Relaxed crystal structures

LaPd6Sb4 (P-6m2), relaxed in r2SCAN:
{"group": "P-6m2", "cell": {"a": 7.671, "c": 4.284}, "sites": [["La", "1a", 0, 0, 0], ["Pd", "3j", 0.5394, 0.4606, 0], ["Pd", "3k", 0.2042, 0.7958, 0.5], ["Sb", "1c", "1/3", "2/3", 0], ["Sb", "3k", 0.8098, 0.1902, 0.5]]}

La2Ni4SnSb3 (P-4m2), relaxed in r2SCAN:
{"group": "P-4m2", "cell": {"a": 4.451, "c": 10.166}, "sites": [["La", "2g", 0, 0.5, 0.2388], ["Ni", "1a", 0, 0, 0], ["Ni", "1b", 0.5, 0.5, 0], ["Ni", "2g", 0, 0.5, 0.6252], ["Sn", "1c", 0.5, 0.5, 0.5], ["Sb", "1d", 0, 0, 0.5], ["Sb", "2g", 0, 0.5, 0.8742]]}

La5IrSb2 (Pnma), relaxed in r2SCAN:
{"group": "Pnma", "cell": {"a": 12.971, "b": 9.257, "c": 8.414}, "sites": [["La", "4c", 0.0035, 0.25, 0.0502], ["La", "4c", 0.1991, 0.25, 0.6242], ["La", "4c", 0.2955, 0.25, 0.1522], ["La", "8d", 0.0641, 0.5384, 0.3155], ["Ir", "4c", 0.0116, 0.25, 0.4328], ["Sb", "8d", 0.172, 0.0074, 0.9244]]}

La4YIrSb2 (Pnma), relaxed in r2SCAN:
{"group": "Pnma", "cell": {"a": 12.635, "b": 9.148, "c": 8.453}, "sites": [["Y", "4c", 0.0022, 0.25, 0.0461], ["La", "4c", 0.1999, 0.25, 0.6296], ["La", "4c", 0.2947, 0.25, 0.1624], ["La", "8d", 0.0668, 0.541, 0.3166], ["Ir", "4c", 0.0178, 0.25, 0.4143], ["Sb", "8d", 0.1652, 0.0087, 0.9316]]}

La4YIrSb2 (Pnma), no spin, relaxed in r2SCAN:
{"group": "Pnma", "cell": {"a": 12.922, "b": 9.139, "c": 8.258}, "sites": [["La", "4c", 0.0007, 0.25, 0.035], ["Y", "4c", 0.2034, 0.25, 0.6254], ["La", "4c", 0.2949, 0.25, 0.1491], ["La", "8d", 0.0627, 0.5333, 0.3154], ["Ir", "4c", 0.0156, 0.25, 0.4368], ["Sb", "8d", 0.1759, 0.0067, 0.9212]]}

CaLa2Sb2 (P4/mbm), relaxed in r2SCAN:
{"group": "P4/mbm", "cell": {"a": 8.585, "c": 4.43}, "sites": [["Ca", "2a", 0, 0, 0], ["La", "4h", 0.1522, 0.6522, 0.5], ["Sb", "4g", 0.3468, 0.8468, 0]]}

CaLa2Sb2 (I4/mmm), relaxed in r2SCAN:
{"group": "I4/mmm", "cell": {"a": 4.685, "c": 30.686}, "sites": [["Ca", "4c", 0, 0.5, 0], ["La", "4e", 0, 0, 0.1959], ["La", "4e", 0, 0, 0.4006], ["Sb", "4e", 0, 0, 0.0768], ["Sb", "4e", 0, 0, 0.3001]]}

La2MgSb2 (I4/mmm), relaxed in r2SCAN:
{"group": "I4/mmm", "cell": {"a": 4.605, "c": 29.515}, "sites": [["Mg", "4c", 0, 0.5, 0], ["La", "4e", 0, 0, 0.1935], ["La", "4e", 0, 0, 0.4101], ["Sb", "4e", 0, 0, 0.0753], ["Sb", "4e", 0, 0, 0.3031]]}

LaAuSb2 (P4/nmm), relaxed in PBEsol:
{"group": "P4/nmm", "origin": 2, "cell": {"a": 4.428, "c": 10.32}, "sites": [["La", "2c", 0.25, 0.25, 0.2523], ["Au", "2a", 0.75, 0.25, 0], ["Sb", "2b", 0.75, 0.25, 0.5], ["Sb", "2c", 0.25, 0.25, 0.8274]]}

LaNi2GeSb (P4/nmm), relaxed in r2SCAN:
{"group": "P4/nmm", "origin": 2, "cell": {"a": 4.315, "c": 9.975}, "sites": [["La", "2c", 0.25, 0.25, 0.2612], ["Ni", "2a", 0.75, 0.25, 0], ["Ni", "2c", 0.25, 0.25, 0.6084], ["Ge", "2b", 0.75, 0.25, 0.5], ["Sb", "2c", 0.25, 0.25, 0.8662]]}

LaNi2SnSb (P4/nmm), relaxed in r2SCAN:
{"group": "P4/nmm", "origin": 2, "cell": {"a": 4.42, "c": 10.278}, "sites": [["La", "2c", 0.25, 0.25, 0.2397], ["Ni", "2a", 0.75, 0.25, 0], ["Ni", "2c", 0.25, 0.25, 0.6293], ["Sn", "2b", 0.75, 0.25, 0.5], ["Sb", "2c", 0.25, 0.25, 0.8742]]}
